Relaxed structures from a DFT study of N on O's site in a stack of monoclinic HfO2(010) between W(110) electrodes with 5.6 more O per nm²

They can include metastable forms and reference structures, such as a clean host or a free molecule. Learned potentials proposed many of the starting structures, and made any amorphous part.

A periodic cell (Hf56O124W75), relaxed in HSE06:
255
Lattice="10.59 0 0 -1.6816 10.0883 0 -0.566 0.2273 30.3975" pbc="T T T"
W 2.953 6.191 -0.001
W 5.673 6.871 0.046
W 10.476 0.103 0.15
W 2.524 0.911 0.052
W 2.677 3.521 0.078
W 0.253 5.525 0.101
W 3.062 8.845 0.087
W 6.399 0.487 2.152
W 9.107 1.157 2.222
W 3.964 2.498 2.24
W 6.66 3.17 2.17
W 9.355 3.837 2.217
W 1.453 4.506 2.246
W 4.184 5.187 2.207
W 6.896 5.865 2.169
W -1.005 6.545 2.211
W 4.447 7.885 2.16
W 7.157 8.555 2.188
W 1.994 9.878 2.206
W 1.221 1.83 2.272
W 1.694 7.188 2.253
W -0.723 9.221 2.253
W 5.167 1.489 4.397
W 7.871 2.156 4.441
W 2.706 3.503 4.441
W 5.433 4.176 4.419
W 2.966 6.191 4.417
W 5.677 6.861 4.427
W 8.383 7.533 4.447
W 3.224 8.894 4.422
W 5.929 9.549 4.434
W 10.32 0.138 4.467
W 2.429 0.812 4.456
W -0.024 2.839 4.454
W 8.141 4.852 4.452
W 0.24 5.519 4.49
W 0.5 8.207 4.459
W 3.922 2.484 6.617
W 6.652 3.177 6.644
W 4.189 5.16 6.638
W 2.039 9.888 6.634
W 6.385 0.456 6.683
W 9.115 1.148 6.703
W 1.214 1.817 6.65
W 9.357 3.838 6.734
W 1.458 4.497 6.671
W 6.916 5.848 6.662
W 1.76 7.211 6.69
W 4.43 7.859 6.672
W 7.159 8.55 6.687
W -0.742 9.195 6.716
W -0.997 6.512 6.758
W 2.424 0.783 8.802
W 5.158 1.568 8.803
W 5.327 4.192 8.779
W 2.926 6.082 8.843
W 5.588 6.911 8.758
W 0.652 8.25 8.77
W 5.88 9.591 8.802
W 10.35 0.152 8.883
W 7.765 2.138 8.888
W 2.671 3.388 8.886
W 0 2.85 8.951
W 8.062 4.799 8.991
W 0.395 5.497 8.955
W 8.243 7.491 9.008
W 3.181 8.928 9.064
O -0.464 7.142 10.092
O 4.948 8.311 10.185
O -0.766 4.469 10.279
O 4.703 5.723 10.361
O 8.197 8.948 10.495
O 5.157 0.624 10.647
O 7.85 0.749 10.569
O -0.243 1.505 10.632
O 7.794 3.365 10.606
O 1.808 5.868 10.667
O 7.704 6.204 10.695
O 2.442 0.676 10.835
O 2.003 8.467 10.752
O 3.048 3.341 10.906
Hf 6.512 2.033 11.523
Hf 1.445 2.21 11.621
Hf 5.971 7.131 11.655
Hf 0.695 7.226 11.804
Hf 9.335 0.096 12.007
Hf 3.16 4.97 12.044
Hf 8.412 4.784 12.051
Hf 2.213 10.069 12.13
O 6.043 8.894 12.638
O 6.659 3.845 12.694
O 1.442 3.943 12.756
O 0.639 8.892 12.898
O -0.71 6.216 12.98
O 4.625 6.304 12.977
O 0.12 1.277 13.139
O 5.357 1.268 13.137
O 8.004 1.313 13.149
O 1.965 6.346 13.236
O 7.232 6.253 13.201
O 2.718 1.334 13.272
O 9.372 3.808 13.53
O 3.317 8.87 13.455
O 8.544 8.92 13.482
O 4.049 3.898 13.568
Hf 0.491 4.903 14.249
Hf 5.793 4.902 14.219
Hf 4.98 9.952 14.154
Hf -0.378 9.999 14.272
Hf 8.497 7.218 14.635
Hf 9.329 2.123 14.678
Hf 4.045 2.165 14.695
Hf 3.229 7.23 14.681
O 0.475 3.182 15.343
O 5.789 3.198 15.334
O -0.38 8.236 15.341
O 4.986 8.238 15.279
O 7.916 0.747 15.673
O 2.619 0.763 15.743
O -0.887 5.806 15.735
O 1.768 5.807 15.714
O 4.423 5.823 15.745
O 7.066 5.802 15.702
O 5.281 0.745 15.761
O -0.035 0.752 15.796
O 8.428 3.188 16.149
O 7.592 8.239 16.133
O 2.299 8.255 16.13
O 3.133 3.205 16.173
Hf 6.704 2.131 16.819
Hf 0.556 7.19 16.824
Hf 5.868 7.183 16.816
Hf 1.404 2.15 16.852
Hf 8.433 4.928 17.248
Hf 3.143 4.943 17.26
Hf 2.31 9.986 17.259
Hf 7.597 9.961 17.269
O 1.416 3.891 17.924
O 6.707 3.877 17.913
O 0.581 8.925 17.922
O 5.864 8.923 17.909
O 0.125 1.262 18.308
O 5.421 1.27 18.291
O -0.724 6.31 18.276
O 4.579 6.314 18.278
O 2.773 1.276 18.376
O 8.067 1.263 18.367
O 1.93 6.33 18.359
O 7.224 6.317 18.364
O 4.061 3.888 18.747
O 9.35 3.877 18.738
O 3.227 8.931 18.745
O 8.51 8.922 18.752
Hf 0.49 4.924 19.418
Hf 5.794 4.923 19.417
Hf -0.335 9.97 19.427
Hf 4.958 9.975 19.423
Hf 3.213 7.201 19.847
Hf 4.052 2.152 19.856
Hf 9.347 2.151 19.865
Hf 8.503 7.194 19.86
O 0.482 3.189 20.509
O 5.781 3.196 20.523
O -0.352 8.238 20.514
O 4.954 8.248 20.518
O 2.63 0.748 20.881
O 7.923 0.755 20.901
O 1.781 5.815 20.856
O 7.074 5.822 20.881
O -0.023 0.764 21
O 5.279 0.767 20.98
O -0.862 5.806 20.955
O 4.435 5.819 20.957
O 3.114 3.196 21.305
O 8.414 3.2 21.324
O 2.3 8.252 21.332
O 7.605 8.251 21.363
Hf 1.41 2.128 22.022
Hf 6.708 2.14 22.029
Hf 0.581 7.183 22.005
Hf 5.877 7.209 22.021
Hf 3.153 4.932 22.414
Hf 8.446 4.939 22.446
Hf 2.334 9.974 22.461
Hf 7.608 9.975 22.491
O 1.429 3.874 23.074
O 6.726 3.874 23.116
O 0.593 8.911 23.141
O 5.881 8.925 23.163
O 2.785 1.277 23.494
O 5.438 1.261 23.529
O -0.713 6.339 23.474
O 1.959 6.33 23.482
O 4.6 6.342 23.488
O 0.133 1.235 23.556
O 8.069 1.268 23.573
O 7.247 6.327 23.552
O 4.093 3.893 23.857
O 9.358 3.864 23.874
O 3.255 8.92 23.945
O 8.503 8.915 24.002
Hf 0.508 4.935 24.543
Hf 5.817 4.957 24.571
Hf -0.332 9.912 24.604
Hf 4.952 9.951 24.666
Hf 3.994 2.192 25.016
Hf 3.263 7.171 25.047
Hf 9.289 2.174 25.078
Hf 8.527 7.186 25.125
O 0.396 3.23 25.653
O 5.639 3.319 25.765
O 1.848 5.802 25.926
O -0.386 8.273 25.852
O 4.936 8.257 25.855
O 2.565 0.781 25.965
O 7.13 5.803 26.043
O 7.841 0.788 26.112
O -0.799 5.787 26.079
O 4.499 5.812 26.15
O 5.191 0.908 26.307
O 2.962 3.233 26.365
O 8.214 3.269 26.382
O 2.266 8.327 26.413
O -0.175 0.877 26.491
O 7.496 8.28 26.593
Hf 0.777 7.023 27.158
Hf 5.969 6.986 27.227
Hf 1.249 2.348 27.293
Hf 6.584 2.35 27.262
Hf 2.053 10.016 27.47
Hf 3.511 4.709 27.727
Hf 8.877 4.763 27.73
Hf 7.397 9.987 27.668
O -0.497 3.162 28.305
O 2.43 6.342 28.418
O 2.312 1.041 28.452
O 1.933 3.787 28.511
O -0.226 5.945 28.5
O 7.505 1.038 28.642
O 4.82 3.049 28.578
O 7.684 6.325 28.644
O 7.317 3.706 28.725
O 5.071 5.788 28.711
O 1.043 8.576 28.651
O 5.944 8.385 28.855
O -1.801 9.045 29.023
O 3.434 10.23 29.062
W -0.511 2.992 30.276
W 7.834 7.688 30.298
W -0.12 8.476 30.338
W 5.409 9.84 30.3
W 4.61 1.762 30.368
W 7.464 2.354 30.392
W 4.842 4.386 30.371
W 7.603 5.047 30.379
